Relaxed structures from a DFT study of the hcp Ru(0001) / P63/mmc Al3Ir(11-20) junction

They can include metastable forms and reference structures, such as a clean host or a free molecule. Learned potentials proposed many of the starting structures, and made any amorphous part.

The stack (60 Al, 20 Ir and 84 Ru atoms), relaxed in r2SCAN under constraints:
164
Lattice="7.277 0 0 -0.2555 15.2698 0 0 0 33" pbc="T T F"
Ru 3.131 0.597 6.5
Ru 0.548 1.495 6.5
Ru 5.241 2.393 6.5
Ru 2.658 3.291 6.5
Ru 0.074 4.189 6.5
Ru 4.768 5.088 6.5
Ru 2.185 5.986 6.5
Ru 6.878 6.884 6.5
Ru 4.295 7.782 6.5
Ru 1.712 8.681 6.5
Ru 6.405 9.579 6.5
Ru 3.822 10.477 6.5
Ru 1.238 11.375 6.5
Ru 5.932 12.274 6.5
Ru 3.349 13.172 6.5
Ru 0.765 14.07 6.5
Ru 5.459 14.968 6.5
Ru 7.275 0.002 8.613
Ru 4.692 0.9 8.613
Ru 2.108 1.799 8.613
Ru 6.802 2.697 8.613
Ru 4.219 3.595 8.613
Ru 1.635 4.493 8.613
Ru 6.329 5.392 8.613
Ru 3.745 6.29 8.613
Ru 1.162 7.188 8.613
Ru 5.856 8.086 8.613
Ru 3.272 8.984 8.613
Ru 0.689 9.883 8.613
Ru 5.382 10.781 8.613
Ru 2.799 11.679 8.613
Ru 0.216 12.577 8.613
Ru 4.909 13.476 8.613
Ru 2.326 14.374 8.613
Ru 3.134 0.599 10.719
Ru 0.557 1.507 10.72
Ru 5.24 2.407 10.738
Ru 2.675 3.293 10.727
Ru 0.068 4.203 10.716
Ru 4.767 5.083 10.731
Ru 6.859 6.878 10.717
Ru 4.283 7.798 10.723
Ru 1.714 8.691 10.72
Ru 6.396 9.585 10.736
Ru 3.821 10.467 10.747
Ru 1.233 11.377 10.724
Ru 5.935 12.274 10.738
Ru 3.358 13.172 10.724
Ru 0.77 14.063 10.722
Ru 5.469 14.969 10.721
Ru 2.18 5.982 10.752
Ru 0.034 -0.001 12.802
Ru 4.698 0.898 12.817
Ru 2.137 1.792 12.831
Ru 6.816 2.711 12.812
Ru 1.623 4.474 12.829
Ru 3.745 6.305 12.824
Ru 1.135 7.206 12.801
Ru 5.833 8.089 12.828
Ru 0.683 9.879 12.828
Ru 2.807 11.68 12.828
Ru 4.934 13.48 12.838
Ru 2.343 14.371 12.808
Ru 4.22 3.603 12.889
Ru 6.317 5.388 12.862
Ru 3.245 8.966 12.884
Ru 5.373 10.781 12.873
Ru 0.214 12.586 12.857
Al 2.133 6.037 14.846
Ru 3.172 0.561 14.899
Ru 0.574 1.528 14.862
Ru 5.343 2.337 14.898
Ru 0.018 4.155 14.948
Ru 6.792 6.89 14.909
Ru 6.389 9.521 14.908
Ru 1.225 11.365 14.873
Ru 3.36 13.201 14.886
Ru 0.805 14.087 14.922
Ru 5.531 15.004 14.858
Ru 2.71 3.218 14.975
Ru 4.744 5.087 15.001
Ru 4.325 7.824 14.975
Ru 1.641 8.719 15.015
Ru 3.784 10.463 14.962
Ru 5.92 12.311 14.994
Al 0.144 0.203 17.044
Al 4.774 3.462 17.001
Al 1.773 4.492 16.958
Al 5.484 6.367 17.023
Al 5.257 10.684 16.965
Al 2.691 11.778 17.016
Al 0.184 12.817 17.043
Al 4.896 13.923 16.957
Al 2.594 1.685 17.105
Al 0.463 7.742 17.11
Al 2.978 9.153 17.094
Ir 2.949 6.662 17.212
Ir 0.428 10.319 17.249
Ir 0.134 2.708 17.275
Ir 2.442 14.313 17.251
Al 3.952 0.289 19.104
Al 6.44 4.18 19.092
Al 3.963 5.276 19.127
Al 6.393 9.134 19.127
Al 6.307 1.527 19.201
Al 1.536 6.512 19.226
Ir 3.998 10.445 19.243
Al 1.502 2.81 19.288
Ir 3.966 2.786 19.348
Al 4.002 7.894 19.269
Al 1.551 10.415 19.313
Al 6.322 11.724 19.277
Al 3.756 12.966 19.263
Ir 6.104 14.231 19.252
Al 1.268 14.266 19.3
Ir 6.357 6.662 19.384
Al 0.343 0.303 21.397
Al 2.824 1.491 21.395
Al 5.234 2.842 21.415
Al 2.774 4.109 21.376
Al 0.287 5.311 21.383
Al 5.111 6.584 21.442
Al 0.258 7.927 21.385
Al 2.716 9.126 21.421
Al 5.129 10.414 21.41
Al 2.66 11.736 21.441
Al 0.148 12.964 21.435
Al 4.96 14.279 21.408
Ir 0.392 2.797 21.503
Ir 2.673 6.627 21.464
Ir 0.298 10.453 21.462
Ir 2.516 14.242 21.463
Al 4.022 0.283 23.581
Al 6.455 1.502 23.581
Al 1.589 2.805 23.581
Ir 4.039 2.799 23.581
Al 6.412 4.103 23.581
Al 3.938 5.316 23.581
Al 1.484 6.614 23.581
Ir 6.311 6.62 23.581
Al 3.894 7.917 23.581
Al 6.328 9.137 23.581
Al 1.461 10.44 23.581
Ir 3.911 10.434 23.581
Al 6.284 11.738 23.581
Al 3.81 12.951 23.581
Al 1.356 14.249 23.581
Ir 6.183 14.255 23.581
Al 0.383 0.283 25.748
Al 2.817 1.502 25.748
Ir 0.4 2.799 25.748
Al 5.227 2.805 25.748
Al 2.773 4.103 25.748
Al 0.3 5.316 25.748
Ir 2.672 6.62 25.748
Al 5.122 6.614 25.748
Al 0.256 7.917 25.748
Al 2.689 9.137 25.748
Ir 0.273 10.434 25.748
Al 5.1 10.44 25.748
Al 2.645 11.738 25.748
Al 0.172 12.951 25.748
Al 4.995 14.249 25.748
Ir 2.544 14.255 25.748

One of the parted halves (85 Ru atoms), relaxed in r2SCAN with the first 34 atoms held:
85
Lattice="7.277 0 0 -0.2555 15.2698 0 0 0 33" pbc="T T F"
Ru 3.131 0.597 6.5
Ru 0.548 1.495 6.5
Ru 5.241 2.393 6.5
Ru 2.658 3.291 6.5
Ru 0.074 4.189 6.5
Ru 4.768 5.088 6.5
Ru 2.185 5.986 6.5
Ru 6.878 6.884 6.5
Ru 4.295 7.782 6.5
Ru 1.712 8.681 6.5
Ru 6.405 9.579 6.5
Ru 3.822 10.477 6.5
Ru 1.238 11.375 6.5
Ru 5.932 12.274 6.5
Ru 3.349 13.172 6.5
Ru 0.765 14.07 6.5
Ru 5.459 14.968 6.5
Ru 7.275 0.002 8.613
Ru 4.692 0.9 8.613
Ru 2.108 1.799 8.613
Ru 6.802 2.697 8.613
Ru 4.219 3.595 8.613
Ru 1.635 4.493 8.613
Ru 6.329 5.392 8.613
Ru 3.745 6.29 8.613
Ru 1.162 7.188 8.613
Ru 5.856 8.086 8.613
Ru 3.272 8.984 8.613
Ru 0.689 9.883 8.613
Ru 5.382 10.781 8.613
Ru 2.799 11.679 8.613
Ru 0.216 12.577 8.613
Ru 4.909 13.476 8.613
Ru 2.326 14.374 8.613
Ru 3.131 0.6 10.726
Ru 0.548 1.498 10.726
Ru 5.241 2.396 10.727
Ru 2.658 3.295 10.727
Ru 0.074 4.193 10.726
Ru 4.768 5.092 10.726
Ru 2.185 5.989 10.726
Ru 6.879 6.888 10.727
Ru 4.295 7.786 10.727
Ru 1.712 8.684 10.726
Ru 6.405 9.583 10.726
Ru 3.822 10.481 10.727
Ru 1.239 11.379 10.726
Ru 5.932 12.277 10.726
Ru 3.349 13.175 10.726
Ru 0.765 14.073 10.727
Ru 5.459 14.972 10.726
Ru 0.001 0.001 12.857
Ru 4.694 0.898 12.857
Ru 2.111 1.797 12.857
Ru 6.805 2.695 12.857
Ru 4.222 3.594 12.857
Ru 1.638 4.491 12.857
Ru 6.332 5.389 12.858
Ru 3.749 6.288 12.858
Ru 1.165 7.186 12.857
Ru 5.859 8.085 12.857
Ru 3.275 8.982 12.857
Ru 0.692 9.881 12.857
Ru 5.385 10.779 12.857
Ru 2.802 11.677 12.858
Ru 0.218 12.575 12.857
Ru 4.913 13.474 12.857
Ru 2.329 14.372 12.857
Ru 3.134 0.593 14.883
Ru 0.551 1.491 14.883
Ru 5.244 2.388 14.883
Ru 2.662 3.287 14.883
Ru 0.079 4.185 14.883
Ru 4.772 5.084 14.884
Ru 2.188 5.982 14.883
Ru 6.882 6.881 14.883
Ru 4.299 7.777 14.883
Ru 1.715 8.676 14.883
Ru 6.41 9.574 14.883
Ru 3.827 10.473 14.883
Ru 1.244 11.371 14.883
Ru 5.934 12.27 14.883
Ru 3.353 13.167 14.883
Ru 0.769 14.064 14.884
Ru 5.464 14.964 14.883

One of the parted halves (60 Al and 20 Ir atoms), relaxed in r2SCAN with the first 32 atoms held:
80
Lattice="7.277 0 0 -0.2555 15.2698 0 0 0 33" pbc="T T F"
Al 3.388 0.242 23.606
Ir 0.972 1.539 23.606
Al 5.798 1.545 23.606
Al 3.344 2.843 23.606
Al 0.871 4.056 23.606
Ir 3.243 5.36 23.606
Al 5.693 5.354 23.606
Al 0.827 6.657 23.606
Al 3.26 7.877 23.606
Ir 0.844 9.174 23.606
Al 5.671 9.18 23.606
Al 3.216 10.478 23.606
Al 0.743 11.691 23.606
Ir 3.115 12.995 23.606
Al 5.566 12.989 23.606
Al 0.699 14.292 23.606
Al 7.027 0.242 25.773
Al 2.16 1.545 25.773
Ir 4.61 1.539 25.773
Al 6.983 2.843 25.773
Al 4.509 4.056 25.773
Al 2.055 5.354 25.773
Ir 6.882 5.36 25.773
Al 4.465 6.657 25.773
Al 6.899 7.877 25.773
Al 2.032 9.18 25.773
Ir 4.482 9.174 25.773
Al 6.855 10.478 25.773
Al 4.381 11.691 25.773
Al 1.927 12.989 25.773
Ir 6.754 12.995 25.773
Al 4.337 14.292 25.773
Al 2.172 1.552 16.989
Al 6.948 2.844 17.019
Al 4.545 4.055 17.016
Al 2.041 5.344 16.99
Al 2.045 9.191 16.99
Al 6.819 10.479 17.019
Al 4.416 11.689 17.016
Al 1.913 12.977 16.989
Al 6.985 0.255 17.066
Al 4.505 6.643 17.067
Al 6.859 7.89 17.065
Al 4.376 14.278 17.069
Ir 4.625 1.534 17.302
Ir 6.866 5.365 17.302
Ir 4.498 9.167 17.302
Ir 6.737 13.001 17.303
Al 3.381 0.243 19.219
Al 3.341 2.851 19.207
Al 0.872 4.048 19.209
Al 0.832 6.657 19.217
Al 3.254 7.877 19.217
Al 3.214 10.486 19.209
Al 0.745 11.683 19.209
Al 0.705 14.292 19.216
Ir 1.018 1.537 19.347
Al 5.852 1.552 19.322
Al 5.639 5.346 19.321
Ir 3.196 5.362 19.347
Ir 0.891 9.172 19.346
Al 5.725 9.187 19.322
Ir 3.068 12.998 19.346
Al 5.511 12.98 19.322
Al 7.049 0.236 21.433
Al 7.006 2.847 21.436
Al 4.485 4.051 21.435
Al 4.443 6.663 21.433
Al 6.921 7.871 21.433
Al 6.878 10.482 21.436
Al 4.357 11.687 21.436
Al 4.315 14.298 21.434
Al 2.189 1.546 21.454
Ir 4.63 1.541 21.478
Al 2.025 5.355 21.454
Ir 6.861 5.358 21.478
Al 2.061 9.18 21.454
Ir 4.502 9.176 21.478
Al 1.897 12.99 21.454
Ir 6.733 12.993 21.478
